Relaxed structures: P6/mmm ScB2(10-11) on Pm-3m TbMg(110)

6 cells of ScB2(10-11) on 4 of TbMg(110), with [2-1-1-3] along [1-12]; the film is strained by −1.6% and −1.9% in the plane and +0.4% along its normal. The learned potential PET-MAD placed the film on the substrate, for up to three pairs of terminations. DFT then relaxed up to 6 Å on each side of the interface, with the rest of the substrate held and the rest of the film rigid, and the same atoms of each slab alone.

The interface (72 B, 20 Mg, 36 Sc and 20 Tb atoms), relaxed in r2SCAN+rVV10:
148
Lattice="7.577 5.3577 0 -7.577 5.3577 0 0 0 38.4" pbc="T T F"
Mg -1.896 2.669 7.108
Mg 1.893 2.669 7.108
Mg -1.896 8.027 7.108
Mg 1.893 8.027 7.108
Tb -3.789 5.347 7.265
Tb -0.001 5.347 7.265
Tb 3.788 5.347 7.265
Tb -0.001 10.705 7.265
Tb -0.005 2.677 9.781
Tb 3.784 2.677 9.781
Tb -0.005 8.035 9.781
Tb 3.784 8.035 9.781
Mg -5.683 5.358 9.867
Mg -1.894 5.358 9.867
Mg 1.894 5.358 9.867
Mg 5.682 5.358 9.867
Tb 0 0 12.501
Mg -1.894 2.679 12.501
Mg 1.894 2.679 12.501
Tb -3.789 5.358 12.501
Tb 0 5.358 12.501
Tb 3.789 5.358 12.501
Mg -1.894 8.037 12.501
Mg 1.894 8.037 12.501
Tb 0.024 8.057 15.035
Tb 0.01 2.625 15.094
Mg 1.852 5.332 15.075
Mg 5.599 5.355 15.137
Tb 3.727 8.049 15.061
Mg -1.783 5.327 15.176
Tb -3.773 8.047 15.251
Mg -5.69 5.377 15.423
Mg -2.099 2.747 17.565
Mg -1.503 7.889 17.684
Tb 0.207 4.677 17.932
Tb 6.979 5.444 17.942
Tb 3.512 5.807 17.931
Tb -3.281 5.38 17.959
Mg 1.508 8.379 18.106
Mg 2.263 2.322 18.198
B -1.653 4.499 19.97
B -0.371 8.946 20.011
B 0.845 2.696 20.084
B 4.729 5.363 20.074
B -4.212 6.273 20.123
B 2.133 7.074 20.087
Sc -2.802 8.28 20.31
Sc -1.508 2.007 20.364
Sc -4.044 3.733 20.381
Sc 2.272 4.649 20.45
Sc -6.503 5.563 20.41
Sc -0.261 6.498 20.36
B -0.102 4.029 20.666
B 6.276 4.912 20.686
B -2.641 5.792 20.672
B 3.698 6.642 20.705
B 1.184 8.431 20.69
B 2.412 2.207 20.772
B -1.984 6.697 22.128
B 4.342 7.578 22.148
B 3.071 3.112 22.174
B 0.529 4.906 22.165
B 6.878 5.794 22.169
B 1.817 9.351 22.151
Sc 0.7 2.446 22.524
Sc -1.829 4.231 22.497
Sc 4.507 5.114 22.525
Sc -4.348 6.008 22.543
Sc 1.972 6.893 22.528
Sc -0.56 8.692 22.497
B -1.662 1.764 22.872
B -4.191 3.543 22.879
B 2.112 4.445 22.895
B -6.713 5.335 22.879
B -0.409 6.238 22.864
B -2.929 8.018 22.865
B -1.037 2.662 24.315
B -3.561 4.439 24.319
B 2.754 5.34 24.321
B -6.081 6.229 24.322
B 0.224 7.125 24.318
B -2.295 8.908 24.313
Sc 2.907 2.873 24.672
Sc 0.375 4.662 24.669
Sc 6.695 5.551 24.668
Sc -2.145 6.444 24.663
Sc 4.17 7.334 24.666
Sc 1.643 9.12 24.669
B 0.537 2.203 25.038
B -1.989 3.989 25.038
B 4.325 4.882 25.038
B -4.514 5.775 25.038
B 1.8 6.668 25.038
B -0.726 8.454 25.038
B 1.165 3.092 26.483
B -1.36 4.878 26.483
B 4.954 5.771 26.483
B -3.886 6.664 26.483
B 2.428 7.557 26.483
B -0.097 9.342 26.483
Sc -1.21 2.414 26.838
Sc -3.736 4.2 26.838
Sc 2.578 5.093 26.838
Sc -6.262 5.986 26.838
Sc 0.052 6.879 26.838
Sc -2.473 8.665 26.838
B 2.739 2.637 27.191
B 0.213 4.423 27.191
B 6.528 5.316 27.191
B -2.312 6.209 27.191
B 4.002 7.102 27.191
B 1.476 8.888 27.191
B -0.432 0.834 28.654
B -2.958 2.62 28.654
B 3.357 3.513 28.654
B -5.483 4.406 28.654
B 0.831 5.299 28.654
B -1.695 7.085 28.654
Sc 0.985 2.839 28.946
Sc -1.541 4.625 28.946
Sc 4.773 5.518 28.946
Sc -4.067 6.411 28.946
Sc 2.247 7.304 28.946
Sc -0.278 9.09 28.946
B -1.394 2.15 29.362
B -3.92 3.936 29.362
B 2.395 4.829 29.362
B -6.445 5.722 29.362
B -0.131 6.615 29.362
B -2.657 8.401 29.362
B 1.798 1.306 30.834
B -0.728 3.092 30.834
B 5.586 3.985 30.834
B -3.254 4.878 30.834
B 3.061 5.771 30.834
B 0.535 7.557 30.834
Sc -0.589 0.614 31.222
Sc -3.114 2.4 31.222
Sc 3.2 3.293 31.222
Sc -5.64 4.186 31.222
Sc 0.674 5.079 31.222
Sc -1.851 6.865 31.222
B 0.863 2.663 31.305
B -1.662 4.448 31.305
B 4.652 5.341 31.305
B -4.188 6.234 31.305
B 2.126 7.127 31.305
B -0.399 8.913 31.305

The strained slab of P6/mmm ScB2(10-11) alone (72 B and 36 Sc atoms), relaxed in r2SCAN+rVV10:
108
Lattice="7.577 5.3577 0 -7.577 5.3577 0 0 0 25.6" pbc="T T F"
Sc -1.536 1.973 7.308
B 0.801 2.603 7.256
Sc -4.062 3.759 7.308
B -1.725 4.388 7.256
Sc 2.252 4.652 7.308
B 4.589 5.281 7.256
Sc -6.587 5.545 7.308
B -4.25 6.174 7.256
Sc -0.273 6.438 7.308
B 2.064 7.067 7.256
Sc -2.799 8.224 7.308
B -0.462 8.853 7.256
B 2.393 2.171 7.75
B -0.133 3.957 7.75
B 6.182 4.849 7.75
B -2.658 5.742 7.75
B 3.656 6.635 7.75
B 1.13 8.421 7.75
B 3.064 3.121 9.189
B 0.538 4.907 9.189
B 6.852 5.8 9.189
B -1.988 6.693 9.189
B 4.327 7.586 9.189
B 1.801 9.372 9.189
Sc 0.676 2.423 9.593
Sc -1.849 4.209 9.592
Sc 4.465 5.102 9.593
Sc -4.375 5.995 9.593
Sc 1.939 6.888 9.593
Sc -0.586 8.674 9.593
B -1.691 1.756 9.903
B -4.216 3.542 9.903
B 2.098 4.435 9.903
B -6.742 5.328 9.903
B -0.428 6.221 9.903
B -2.954 8.007 9.903
B -1.061 2.646 11.361
B -3.586 4.432 11.361
B 2.728 5.325 11.361
B -6.112 6.218 11.361
B 0.202 7.111 11.361
B -2.324 8.896 11.361
Sc 2.881 2.862 11.697
Sc 0.355 4.648 11.697
Sc 6.67 5.541 11.697
Sc -2.17 6.434 11.697
Sc 4.144 7.327 11.697
Sc 1.618 9.113 11.697
B 0.511 2.188 12.08
B -2.015 3.974 12.08
B 4.299 4.867 12.08
B -4.54 5.76 12.08
B 1.774 6.653 12.08
B -0.752 8.439 12.08
B 1.139 3.077 13.524
B -1.386 4.863 13.524
B 4.928 5.756 13.524
B -3.912 6.649 13.524
B 2.402 7.542 13.524
B -0.123 9.328 13.524
Sc -1.236 2.4 13.88
Sc -3.762 4.186 13.88
Sc 2.552 5.079 13.88
Sc -6.288 5.972 13.88
Sc 0.026 6.865 13.88
Sc -2.499 8.65 13.88
B 2.713 2.623 14.232
B 0.187 4.409 14.232
B 6.502 5.302 14.232
B -2.338 6.195 14.232
B 3.976 7.088 14.232
B 1.45 8.874 14.232
B -0.458 0.82 15.696
B -2.984 2.605 15.696
B 3.331 3.498 15.696
B -5.509 4.391 15.696
B 0.805 5.284 15.696
B -1.721 7.07 15.696
Sc 0.959 2.825 15.988
Sc -1.567 4.61 15.988
Sc 4.747 5.503 15.988
Sc -4.093 6.396 15.988
Sc 2.221 7.289 15.988
Sc -0.304 9.075 15.988
B -1.42 2.136 16.404
B -3.946 3.921 16.404
B 2.369 4.814 16.404
B -6.471 5.707 16.404
B -0.157 6.6 16.404
B -2.683 8.386 16.404
B 1.772 1.291 17.876
B -0.754 3.077 17.876
B 5.56 3.97 17.876
B -3.28 4.863 17.876
B 3.035 5.756 17.876
B 0.509 7.542 17.876
Sc -0.615 0.6 18.263
Sc -3.14 2.386 18.263
B 0.837 2.648 18.347
Sc 3.174 3.279 18.263
Sc -5.666 4.171 18.263
B -1.688 4.434 18.347
Sc 0.648 5.064 18.263
B 4.626 5.327 18.347
B -4.214 6.22 18.347
Sc -1.877 6.85 18.263
B 2.1 7.113 18.347
B -0.425 8.899 18.347
